Relaxed structures from a DFT study of the hcp Ru(0001) / δ-Ni2Si(010) junction

They can include metastable forms and reference structures, such as a clean host or a free molecule. Learned potentials proposed many of the starting structures, and made any amorphous part.

The stack (56 Ni, 55 Ru and 28 Si atoms), relaxed in r2SCAN under constraints:
139
Lattice="7.0818 0 0 0.2555 9.8001 0 0 0 35" pbc="T T F"
Ru 3.015 0.596 6.5
Ru 0.463 1.487 6.5
Ru 4.992 2.378 6.5
Ru 2.441 3.269 6.5
Ru 6.97 4.16 6.5
Ru 4.418 5.051 6.5
Ru 1.866 5.942 6.5
Ru 6.396 6.832 6.5
Ru 3.844 7.723 6.5
Ru 1.292 8.614 6.5
Ru 5.822 9.505 6.5
Ru 4.535 0.889 8.633
Ru 1.983 1.78 8.633
Ru 6.513 2.671 8.633
Ru 3.961 3.562 8.633
Ru 1.409 4.452 8.633
Ru 5.939 5.343 8.633
Ru 3.387 6.234 8.633
Ru 0.835 7.125 8.633
Ru 5.365 8.016 8.633
Ru 2.813 8.907 8.633
Ru 0.261 9.798 8.633
Ru 3.01 0.594 10.778
Ru 0.461 1.489 10.774
Ru 4.993 2.371 10.78
Ru 2.441 3.262 10.754
Ru 6.971 4.151 10.761
Ru 4.418 5.045 10.76
Ru 1.874 5.934 10.752
Ru 6.392 6.84 10.753
Ru 3.841 7.723 10.761
Ru 1.284 8.618 10.766
Ru 5.814 9.515 10.784
Ru 7.07 0.01 12.928
Ru 4.514 0.899 12.932
Ru 1.987 1.789 12.909
Ru 6.5 2.664 12.933
Ru 3.958 3.551 12.904
Ru 1.422 4.429 12.876
Ru 5.941 5.347 12.862
Ru 3.398 6.217 12.894
Ru 0.85 7.104 12.868
Ru 5.352 8.032 12.906
Ru 2.797 8.91 12.906
Ru 6.429 6.882 14.933
Ru 0.454 1.48 14.997
Ru 2.417 3.291 15
Ru 6.978 4.227 14.977
Ru 4.452 5.065 14.99
Ru 1.894 5.903 14.979
Ru 3.819 7.756 14.966
Ru 1.252 8.595 14.954
Ru 2.924 0.567 15.102
Ru 4.981 2.427 15.129
Ru 5.799 9.516 15.087
Si 3.741 6.279 16.959
Si 4.032 1.319 17.099
Si 6.127 3.441 17.088
Ni 6.104 5.763 17.068
Si 6.458 8.265 17.054
Ni 6.334 1.162 17.189
Ni 1.787 1.982 17.174
Ni 3.81 3.803 17.172
Ni 1.307 4.438 17.151
Ni 1.434 6.933 17.175
Ni 4.117 8.836 17.184
Ni 1.589 9.385 17.248
Ni 2.872 5.542 18.923
Si 0.473 5.657 18.915
Ni 4.943 7.211 18.855
Si 2.679 8.05 18.863
Ni 2.867 0.565 19.008
Si 0.542 0.72 19.022
Ni 4.753 2.341 19.044
Ni 0.18 2.968 18.988
Si 2.496 3.236 18.969
Ni 5.569 9.686 19.04
Ni 5.322 4.746 19.086
Ni 0.357 7.996 19.092
Si 4.087 1.082 20.85
Ni 1.83 1.965 20.834
Si 6.031 3.569 20.847
Ni 3.709 3.807 20.838
Ni 1.224 4.422 20.772
Si 4.166 6.077 20.781
Ni 6.473 6.228 20.826
Ni 1.91 6.865 20.815
Ni 3.855 8.602 20.774
Ni 6.386 1.319 20.853
Si 6.162 8.495 20.868
Ni 1.423 9.324 20.906
Ni 2.832 0.539 22.683
Si 0.532 0.764 22.694
Ni 4.74 2.389 22.672
Ni 0.189 3.023 22.678
Si 2.481 3.209 22.676
Ni 5.43 4.838 22.679
Ni 2.95 5.477 22.667
Si 0.64 5.621 22.661
Ni 4.879 7.286 22.667
Ni 0.322 7.887 22.69
Si 2.627 8.072 22.667
Ni 5.577 9.739 22.689
Si 4.069 1.148 24.523
Ni 6.369 1.327 24.523
Ni 1.801 1.945 24.523
Si 6.039 3.596 24.523
Ni 3.73 3.777 24.523
Ni 1.248 4.397 24.523
Si 4.197 6.048 24.523
Ni 6.497 6.227 24.523
Ni 1.929 6.845 24.523
Si 6.167 8.496 24.523
Ni 3.858 8.677 24.523
Ni 1.375 9.297 24.523
Ni 2.826 0.554 26.369
Si 0.517 0.735 26.369
Ni 4.755 2.386 26.369
Ni 0.187 3.004 26.369
Si 2.487 3.183 26.369
Ni 5.436 4.834 26.369
Ni 2.953 5.454 26.369
Si 0.644 5.635 26.369
Ni 4.883 7.286 26.369
Ni 0.315 7.904 26.369
Si 2.615 8.083 26.369
Ni 5.564 9.734 26.369
Si 4.069 1.148 28.214
Ni 6.369 1.327 28.214
Ni 1.801 1.945 28.214
Si 6.039 3.596 28.214
Ni 3.73 3.777 28.214
Ni 1.248 4.397 28.214
Si 4.197 6.048 28.214
Ni 6.497 6.227 28.214
Ni 1.929 6.845 28.214
Si 6.167 8.496 28.214
Ni 3.858 8.677 28.214
Ni 1.375 9.297 28.214

The stack (56 Ni, 55 Ru and 28 Si atoms), relaxed in r2SCAN under constraints:
139
Lattice="7.0818 0 0 0.2555 9.8001 0 0 0 35" pbc="T T F"
Ru 3.015 0.596 6.5
Ru 0.463 1.487 6.5
Ru 4.992 2.378 6.5
Ru 2.441 3.269 6.5
Ru 6.97 4.16 6.5
Ru 4.418 5.051 6.5
Ru 1.866 5.942 6.5
Ru 6.396 6.832 6.5
Ru 3.844 7.723 6.5
Ru 1.292 8.614 6.5
Ru 5.822 9.505 6.5
Ru 4.535 0.889 8.633
Ru 1.983 1.78 8.633
Ru 6.513 2.671 8.633
Ru 3.961 3.562 8.633
Ru 1.409 4.452 8.633
Ru 5.939 5.343 8.633
Ru 3.387 6.234 8.633
Ru 0.835 7.125 8.633
Ru 5.365 8.016 8.633
Ru 2.813 8.907 8.633
Ru 0.261 9.798 8.633
Ru 3.021 0.588 10.764
Ru 0.468 1.486 10.756
Ru 4.992 2.373 10.757
Ru 2.439 3.262 10.758
Ru 6.96 4.165 10.766
Ru 4.411 5.052 10.767
Ru 1.861 5.944 10.769
Ru 6.389 6.843 10.776
Ru 3.842 7.726 10.775
Ru 1.29 8.619 10.764
Ru 5.824 9.502 10.782
Ru 0.007 0 12.912
Ru 4.543 0.882 12.905
Ru 2.002 1.745 12.893
Ru 6.515 2.681 12.885
Ru 3.962 3.552 12.892
Ru 1.396 4.449 12.875
Ru 5.916 5.365 12.891
Ru 3.385 6.243 12.888
Ru 0.827 7.142 12.905
Ru 5.353 8.026 12.943
Ru 2.814 8.901 12.922
Ru 2.418 3.275 14.929
Ru 0.48 1.551 14.963
Ru 5.036 2.404 14.976
Ru 6.957 4.238 14.971
Ru 4.382 5.051 15.004
Ru 1.815 5.91 14.978
Ru 6.403 6.828 15.013
Ru 1.233 8.625 14.987
Ru 3.041 0.593 15.068
Ru 3.821 7.721 15.12
Ru 5.875 9.55 15.112
Si 2.282 1.815 17.01
Si 4.96 3.819 17.002
Ni 2.616 4.307 17.104
Si 2.714 6.642 17.092
Si 4.782 8.761 17.114
Ni 0.1 0.715 17.239
Ni 4.648 1.256 17.171
Ni 0.199 3.171 17.173
Ni 0.424 5.675 17.177
Ni 5.007 6.307 17.187
Ni 7.019 8.131 17.2
Ni 2.464 8.939 17.161
Si 6.088 2.045 18.866
Ni 3.822 2.872 18.87
Si 1.198 4.424 18.934
Ni 5.905 4.553 18.932
Ni 3.213 0.401 19.032
Si 6.308 6.856 18.979
Ni 1.541 7.129 18.984
Ni 4.037 7.751 19.05
Si 1.168 9.374 19.006
Ni 5.921 9.538 19.017
Ni 1.342 2.095 19.071
Ni 3.457 5.341 19.085
Ni 4.919 1.49 20.779
Ni 6.869 3.226 20.818
Ni 2.307 3.857 20.829
Si 4.612 4.014 20.786
Ni 0.485 5.675 20.78
Ni 5.077 6.28 20.837
Si 2.757 6.526 20.848
Ni 6.953 8.128 20.837
Ni 2.394 8.776 20.849
Ni 0.274 0.769 20.893
Si 2.608 1.59 20.86
Si 4.693 9.012 20.852
Ni 3.203 0.352 22.688
Si 6.152 2.02 22.668
Ni 1.375 2.198 22.687
Ni 3.897 2.805 22.669
Si 1.056 4.465 22.662
Ni 5.828 4.616 22.67
Ni 3.348 5.254 22.679
Si 6.3 6.882 22.676
Ni 1.511 7.074 22.678
Ni 4.042 7.702 22.669
Si 1.166 9.334 22.69
Ni 5.948 9.554 22.684
Ni 0.32 0.795 24.523
Ni 4.919 1.415 24.523
Si 2.611 1.595 24.523
Ni 6.849 3.247 24.523
Ni 2.281 3.865 24.523
Si 4.581 4.044 24.523
Ni 0.448 5.695 24.523
Ni 5.047 6.315 24.523
Si 2.738 6.495 24.523
Ni 6.977 8.147 24.523
Ni 2.409 8.765 24.523
Si 4.709 8.944 24.523
Ni 3.214 0.357 26.368
Si 6.163 2.008 26.368
Ni 1.381 2.187 26.368
Ni 3.895 2.805 26.368
Si 1.051 4.457 26.368
Ni 5.824 4.637 26.368
Ni 3.341 5.257 26.368
Si 6.291 6.908 26.368
Ni 1.509 7.087 26.368
Ni 4.023 7.705 26.368
Si 1.179 9.357 26.368
Ni 5.952 9.537 26.368
Ni 0.32 0.795 28.213
Ni 4.919 1.415 28.213
Si 2.611 1.595 28.213
Ni 6.849 3.247 28.213
Ni 2.281 3.865 28.213
Si 4.581 4.044 28.213
Ni 0.448 5.695 28.213
Ni 5.047 6.315 28.213
Si 2.738 6.495 28.213
Ni 6.977 8.147 28.213
Ni 2.409 8.765 28.213
Si 4.709 8.944 28.213

The stack (56 Ni, 55 Ru and 28 Si atoms), relaxed in r2SCAN under constraints:
139
Lattice="7.0818 0 0 0.2555 9.8001 0 0 0 35" pbc="T T F"
Ru 3.015 0.596 6.5
Ru 0.463 1.487 6.5
Ru 4.992 2.378 6.5
Ru 2.441 3.269 6.5
Ru 6.97 4.16 6.5
Ru 4.418 5.051 6.5
Ru 1.866 5.942 6.5
Ru 6.396 6.832 6.5
Ru 3.844 7.723 6.5
Ru 1.292 8.614 6.5
Ru 5.822 9.505 6.5
Ru 4.535 0.889 8.633
Ru 1.983 1.78 8.633
Ru 6.513 2.671 8.633
Ru 3.961 3.562 8.633
Ru 1.409 4.452 8.633
Ru 5.939 5.343 8.633
Ru 3.387 6.234 8.633
Ru 0.835 7.125 8.633
Ru 5.365 8.016 8.633
Ru 2.813 8.907 8.633
Ru 0.261 9.798 8.633
Ru 3.01 0.602 10.764
Ru 0.469 1.486 10.767
Ru 5 2.381 10.76
Ru 2.434 3.283 10.764
Ru 6.973 4.153 10.764
Ru 4.414 5.051 10.768
Ru 1.858 5.943 10.783
Ru 6.394 6.833 10.758
Ru 3.839 7.726 10.765
Ru 1.29 8.615 10.775
Ru 5.828 9.499 10.754
Ru 4.55 0.878 12.851
Ru 1.978 1.806 12.914
Ru 6.527 2.658 12.924
Ru 3.959 3.544 12.898
Ru 1.385 4.471 12.938
Ru 5.938 5.334 12.882
Ru 3.363 6.235 12.901
Ru 0.823 7.138 12.92
Ru 5.374 8.014 12.889
Ru 2.797 8.918 12.91
Ru 0.272 9.798 12.906
Ru 4.372 5.022 14.946
Ru 3.022 0.647 14.952
Ru 0.503 1.451 15.039
Ru 5.027 2.322 15.014
Ru 2.422 3.331 14.991
Ru 6.92 4.168 15.024
Ru 6.335 6.805 14.992
Ru 3.817 7.727 14.954
Ru 5.812 9.498 14.988
Ru 1.822 6.008 15.102
Ru 1.311 8.603 15.07
Si 5.12 8.023 16.99
Si 2.146 0.115 17.054
Ni 4.539 0.699 17.108
Ni 5.562 5.255 17.12
Si 3.166 5.417 17.052
Ni 2.339 2.379 17.239
Ni 6.758 2.41 17.164
Si 4.518 3.168 17.166
Ni 0.983 4.629 17.198
Ni 0.221 7.105 17.245
Ni 2.651 7.616 17.173
Ni 7.188 9.68 17.161
Ni 4.255 6.626 18.878
Si 1.269 8.379 18.927
Ni 1.318 0.984 19.024
Si 6.034 1.05 18.954
Si 1.03 3.258 18.978
Ni 3.25 4.156 18.95
Si 6.549 5.842 19.021
Ni 1.73 6.139 19.026
Ni 6.041 8.489 19.037
Ni 3.585 9.117 18.95
Ni 5.804 3.642 19.071
Ni 3.835 1.768 19.173
Si 2.632 0.489 20.843
Ni 6.837 2.189 20.838
Ni 0.577 4.647 20.807
Ni 5.165 5.313 20.843
Si 2.869 5.476 20.837
Ni 2.491 7.765 20.824
Si 4.789 7.844 20.824
Ni 4.943 0.32 20.859
Ni 2.271 2.76 20.864
Si 4.557 3.079 20.877
Ni 7.081 7.092 20.891
Ni 0.581 9.522 20.876
Si 6.199 0.949 22.691
Ni 1.419 1.121 22.699
Ni 3.944 1.746 22.692
Si 1.08 3.392 22.693
Ni 5.864 3.592 22.698
Ni 3.364 4.194 22.69
Si 6.371 5.844 22.704
Ni 1.583 6.033 22.682
Ni 4.09 6.646 22.686
Si 1.244 8.299 22.693
Ni 6.009 8.478 22.694
Ni 3.522 9.096 22.703
Ni 4.969 0.361 24.54
Si 2.66 0.541 24.54
Ni 6.898 2.193 24.54
Ni 2.33 2.811 24.54
Si 4.63 2.99 24.54
Ni 0.498 4.641 24.54
Ni 5.097 5.261 24.54
Si 2.788 5.441 24.54
Ni 7.026 7.093 24.54
Ni 2.458 7.711 24.54
Si 4.758 7.89 24.54
Ni 0.625 9.541 24.54
Si 6.212 0.954 26.385
Ni 1.43 1.133 26.385
Ni 3.944 1.751 26.385
Si 1.101 3.403 26.385
Ni 5.874 3.583 26.385
Ni 3.391 4.203 26.385
Si 6.34 5.854 26.385
Ni 1.558 6.033 26.385
Ni 4.072 6.651 26.385
Si 1.229 8.303 26.385
Ni 6.001 8.483 26.385
Ni 3.519 9.103 26.385
Ni 4.969 0.361 28.231
Si 2.66 0.541 28.231
Ni 6.898 2.193 28.231
Ni 2.33 2.811 28.231
Si 4.63 2.99 28.231
Ni 0.498 4.641 28.231
Ni 5.097 5.261 28.231
Si 2.788 5.441 28.231
Ni 7.026 7.093 28.231
Ni 2.458 7.711 28.231
Si 4.758 7.89 28.231
Ni 0.625 9.541 28.231

One of the parted halves (55 Ru atoms), relaxed in r2SCAN with the first 22 atoms held:
55
Lattice="7.0818 0 0 0.2555 9.8001 0 0 0 35" pbc="T T F"
Ru 3.015 0.596 6.5
Ru 0.463 1.487 6.5
Ru 4.992 2.378 6.5
Ru 2.441 3.269 6.5
Ru 6.97 4.16 6.5
Ru 4.418 5.051 6.5
Ru 1.866 5.942 6.5
Ru 6.396 6.832 6.5
Ru 3.844 7.723 6.5
Ru 1.292 8.614 6.5
Ru 5.822 9.505 6.5
Ru 4.535 0.889 8.633
Ru 1.983 1.78 8.633
Ru 6.513 2.671 8.633
Ru 3.961 3.562 8.633
Ru 1.409 4.452 8.633
Ru 5.939 5.343 8.633
Ru 3.387 6.234 8.633
Ru 0.835 7.125 8.633
Ru 5.365 8.016 8.633
Ru 2.813 8.907 8.633
Ru 0.261 9.798 8.633
Ru 3.013 0.596 10.766
Ru 0.461 1.487 10.766
Ru 4.991 2.378 10.766
Ru 2.439 3.269 10.766
Ru 6.969 4.159 10.766
Ru 4.417 5.05 10.766
Ru 1.865 5.941 10.766
Ru 6.394 6.832 10.766
Ru 3.843 7.723 10.766
Ru 1.291 8.614 10.766
Ru 5.82 9.505 10.766
Ru 4.533 0.889 12.917
Ru 1.981 1.78 12.916
Ru 6.511 2.671 12.916
Ru 3.959 3.562 12.917
Ru 1.407 4.453 12.917
Ru 5.937 5.343 12.917
Ru 3.385 6.235 12.916
Ru 0.833 7.126 12.916
Ru 5.363 8.016 12.916
Ru 2.811 8.907 12.917
Ru 0.259 9.798 12.917
Ru 3.005 0.601 14.968
Ru 0.453 1.491 14.968
Ru 4.984 2.381 14.968
Ru 2.432 3.273 14.968
Ru 6.962 4.164 14.968
Ru 4.409 5.056 14.968
Ru 1.857 5.946 14.968
Ru 6.387 6.836 14.968
Ru 3.836 7.727 14.968
Ru 1.284 8.618 14.968
Ru 5.813 9.51 14.968

One of the parted halves (56 Ni and 28 Si atoms), relaxed in r2SCAN with the first 36 atoms held:
84
Lattice="7.0818 0 0 0.2555 9.8001 0 0 0 35" pbc="T T F"
Si 4.069 1.148 24.523
Ni 6.369 1.327 24.523
Ni 1.801 1.945 24.523
Si 6.039 3.596 24.523
Ni 3.73 3.777 24.523
Ni 1.248 4.397 24.523
Si 4.197 6.048 24.523
Ni 6.497 6.227 24.523
Ni 1.929 6.845 24.523
Si 6.167 8.496 24.523
Ni 3.858 8.677 24.523
Ni 1.375 9.297 24.523
Ni 2.826 0.554 26.369
Si 0.517 0.735 26.369
Ni 4.755 2.386 26.369
Ni 0.187 3.004 26.369
Si 2.487 3.183 26.369
Ni 5.436 4.834 26.369
Ni 2.953 5.454 26.369
Si 0.644 5.635 26.369
Ni 4.883 7.286 26.369
Ni 0.315 7.904 26.369
Si 2.615 8.083 26.369
Ni 5.564 9.734 26.369
Si 4.069 1.148 28.214
Ni 6.369 1.327 28.214
Ni 1.801 1.945 28.214
Si 6.039 3.596 28.214
Ni 3.73 3.777 28.214
Ni 1.248 4.397 28.214
Si 4.197 6.048 28.214
Ni 6.497 6.227 28.214
Ni 1.929 6.845 28.214
Si 6.167 8.496 28.214
Ni 3.858 8.677 28.214
Ni 1.375 9.297 28.214
Si 3.807 1.223 17.117
Si 6.393 3.791 17.056
Si 3.934 6.123 17.116
Si 6.522 8.69 17.055
Ni 6.115 1.456 17.186
Ni 1.657 2.005 17.24
Ni 4.032 3.735 17.184
Ni 1.481 4.462 17.223
Ni 6.242 6.356 17.186
Ni 1.784 6.905 17.24
Ni 4.161 8.635 17.183
Ni 1.609 9.362 17.223
Si 0.444 0.739 18.897
Si 2.55 3.174 18.93
Si 0.571 5.639 18.897
Si 2.678 8.074 18.93
Ni 2.815 0.542 19.043
Ni 0.188 3.022 19.027
Ni 5.397 4.807 18.997
Ni 2.942 5.443 19.043
Ni 0.316 7.923 19.028
Ni 5.526 9.707 18.996
Ni 4.781 2.357 19.074
Ni 4.909 7.257 19.074
Ni 6.379 1.312 20.823
Ni 1.794 1.966 20.827
Si 6.032 3.601 20.836
Ni 3.719 3.77 20.84
Ni 1.254 4.42 20.812
Ni 6.507 6.212 20.823
Ni 1.921 6.866 20.827
Si 6.16 8.501 20.836
Ni 3.847 8.67 20.84
Ni 1.382 9.32 20.813
Si 4.072 1.133 20.851
Si 4.199 6.033 20.851
Ni 2.818 0.556 22.678
Si 0.516 0.739 22.672
Ni 4.754 2.391 22.681
Ni 0.187 3.013 22.67
Si 2.482 3.186 22.677
Ni 5.44 4.841 22.681
Ni 2.945 5.456 22.678
Si 0.644 5.639 22.672
Ni 4.882 7.291 22.681
Ni 0.315 7.913 22.67
Si 2.61 8.086 22.677
Ni 5.568 9.741 22.681
